Relaxed structures from a DFT study of one Hf atom on free-standing graphene with a single C vacancy whose 3 rim atoms are replaced by N

They can include metastable forms and reference structures, such as a clean host or a free molecule. Learned potentials proposed many of the starting structures, and made any amorphous part.

A slab (C68HfN3, net moment 1 μB), relaxed in r2SCAN+rVV10:
72
Lattice="14.7285 0 0 -7.3642 12.7552 0 0 0 14" pbc="T T F"
N -0.01 1.491 6.081
C 1.187 2.147 6.544
C -1.202 2.151 6.512
C -1.227 3.557 6.634
C 1.22 3.56 6.633
C -0.001 4.278 6.602
C 9.812 0.002 6.748
C 2.407 1.39 6.703
C 12.312 1.396 6.681
C 11.066 2.115 6.745
C 11.051 3.534 6.748
C -2.454 4.253 6.731
C 2.447 4.254 6.726
C -0.001 5.678 6.673
C 2.452 5.673 6.743
C -1.231 6.384 6.722
C 1.228 6.385 6.718
C -1.228 7.796 6.749
C 1.227 7.798 6.746
C 0 8.507 6.746
C 1.225 12.047 6.749
C 4.915 -0.001 6.772
C 7.364 0.002 6.757
C 4.896 1.414 6.781
C 7.362 1.418 6.776
C 9.827 1.416 6.767
C 3.656 2.111 6.759
C 6.128 2.126 6.787
C 8.594 2.126 6.781
C 3.671 3.532 6.752
C 6.132 3.54 6.798
C 8.59 3.541 6.795
C 4.901 4.245 6.785
C 7.361 4.249 6.81
C 9.819 4.247 6.784
C -2.455 5.672 6.75
C 4.907 5.667 6.801
C 7.361 5.667 6.832
C 9.816 5.666 6.803
C 3.681 6.377 6.784
C 6.135 6.378 6.835
C 8.586 6.378 6.836
C 11.044 6.375 6.788
C -3.683 7.793 6.801
C 3.682 7.796 6.797
C -2.457 8.5 6.783
C 2.455 8.503 6.778
C 4.911 8.504 6.837
C 9.816 8.499 6.839
C -2.45 9.918 6.794
C 0.001 9.923 6.753
C 2.451 9.92 6.783
C -3.671 10.62 6.835
C -1.225 10.631 6.764
C 1.225 10.631 6.756
C 3.671 10.622 6.816
C -3.666 12.038 6.814
C -1.225 12.046 6.76
C 3.669 12.041 6.78
C -4.893 12.716 6.835
C 4.894 12.719 6.796
C 6.14 7.8 6.864
C 8.584 7.799 6.865
C 7.362 8.521 6.906
C -4.902 9.912 6.863
C 4.902 9.919 6.854
C 7.362 9.955 6.968
C -6.113 10.634 6.965
C 6.114 10.647 6.951
N 6.06 12.012 7.038
N -6.054 11.994 7.072
Hf 0.023 0.596 7.919

A slab (C68HfN3, net moment 1 μB), relaxed in r2SCAN+rVV10:
72
Lattice="14.7285 0 0 -7.3642 12.7552 0 0 0 14" pbc="T T F"
C 1.227 7.794 6.045
C -0.001 8.503 6.041
C -0.001 9.922 6.046
C 7.363 0.004 6.077
C 9.809 0.004 6.138
C 7.363 1.42 6.095
C 6.133 2.128 6.118
C 8.593 2.128 6.112
C 6.136 3.543 6.115
C 8.59 3.543 6.111
C 4.909 4.248 6.118
C 9.817 4.248 6.115
C 2.461 4.258 6.148
C 7.363 4.252 6.105
C 12.265 4.258 6.144
C -2.459 5.67 6.087
C -0.001 5.673 6.101
C 2.457 5.67 6.086
C 4.911 5.668 6.098
C 7.363 5.669 6.115
C 9.815 5.668 6.099
C -1.231 6.38 6.071
C 1.229 6.38 6.069
C 3.684 6.376 6.079
C 6.139 6.379 6.118
C 8.587 6.38 6.12
C 11.042 6.376 6.083
C -3.684 7.792 6.094
C -1.229 7.794 6.05
C 3.681 7.791 6.083
C -2.456 8.5 6.077
C 2.453 8.5 6.066
C 4.907 8.494 6.144
C -2.452 9.919 6.111
C 2.45 9.919 6.095
C -1.225 10.631 6.074
C 1.223 10.631 6.065
C -1.226 12.049 6.089
C 1.223 12.049 6.08
C 4.917 0.004 6.153
C 4.902 1.419 6.169
C 9.825 1.419 6.157
C 3.666 2.118 6.238
C 11.06 2.118 6.227
C 3.679 3.536 6.167
C 11.047 3.536 6.16
C -1.234 3.562 6.234
C 1.232 3.562 6.238
C -0.001 4.27 6.199
C 6.141 7.801 6.165
C 8.586 7.801 6.171
C 7.363 8.521 6.238
C 9.819 8.494 6.156
C 4.895 9.906 6.233
C -3.667 10.62 6.214
C 3.665 10.62 6.194
C -3.664 12.043 6.249
C 3.661 12.043 6.23
C -4.897 9.906 6.251
C 2.426 1.402 6.394
C 12.3 1.401 6.384
C -1.221 2.174 6.422
C 1.219 2.174 6.426
C 7.363 9.953 6.395
C -6.093 10.612 6.437
C 6.09 10.612 6.425
C -4.872 12.725 6.437
C 4.87 12.725 6.42
N -0.002 1.579 6.712
N -5.997 11.966 6.731
N 5.993 11.966 6.712
Hf 14.719 0.003 7.959

A slab (C68HfN3, net moment 1 μB), relaxed in r2SCAN+rVV10:
72
Lattice="14.7285 0 0 -7.3642 12.7552 0 0 0 14" pbc="T T F"
N 0.795 1.805 5.828
Hf 14.359 0.524 6.676
C 1.432 2.213 6.906
C 2.527 1.41 7.445
N -6.076 12.056 7.424
C 1.259 3.562 7.469
C -4.877 12.746 7.532
C 0.009 4.212 7.645
C 3.706 2.119 7.733
C 2.46 4.253 7.717
C -6.131 10.698 7.691
C 13.463 2.071 7.826
C -1.234 3.483 7.781
C 3.699 3.546 7.767
C -0.006 5.629 7.822
C -4.924 9.942 7.793
C -3.684 10.63 7.827
C -3.675 12.046 7.779
C 4.908 0 7.912
C 4.917 1.415 7.913
C 12.274 4.22 7.912
C 4.907 4.254 7.912
C -2.466 5.646 7.904
C 2.449 5.661 7.888
C -1.236 6.348 7.899
C 1.215 6.354 7.898
C 8.578 6.392 7.944
C 11.036 6.37 7.923
C -3.7 7.794 7.906
C 8.572 7.819 7.896
C -2.469 8.49 7.933
C 9.8 8.519 7.872
C 7.353 8.553 7.917
C -2.468 9.911 7.93
C 7.349 9.993 7.861
C 12.242 1.394 8.028
C 6.132 2.13 8.01
C 6.136 3.547 7.985
C 8.58 3.545 8.046
C 11.034 3.526 8.001
C 7.356 4.26 8.011
C 9.807 4.25 8.008
C 4.908 5.678 7.962
C 7.358 5.68 7.975
C 9.804 5.67 7.953
C 3.674 6.373 7.977
C 6.132 6.394 7.983
C -1.243 7.769 7.954
C 1.207 7.771 8.008
C 6.132 7.818 7.992
C -0.018 8.483 8.013
C -1.245 10.619 8.011
C 6.082 10.658 8.035
C -1.244 12.037 8.023
C 7.348 1.413 8.085
C 9.786 1.408 8.126
C 8.57 2.126 8.099
C 11.01 2.108 8.062
C 3.667 7.786 8.051
C 2.431 8.482 8.08
C 4.893 8.501 8.054
C -0.024 9.902 8.065
C 2.42 9.897 8.147
C 4.876 9.913 8.107
C 1.196 10.612 8.135
N 6.023 12.011 8.107
C -0.025 12.749 8.1
C 4.84 12.7 8.121
C 3.639 10.606 8.17
C 1.192 12.033 8.15
C 3.618 12.02 8.172
C 2.407 12.745 8.164
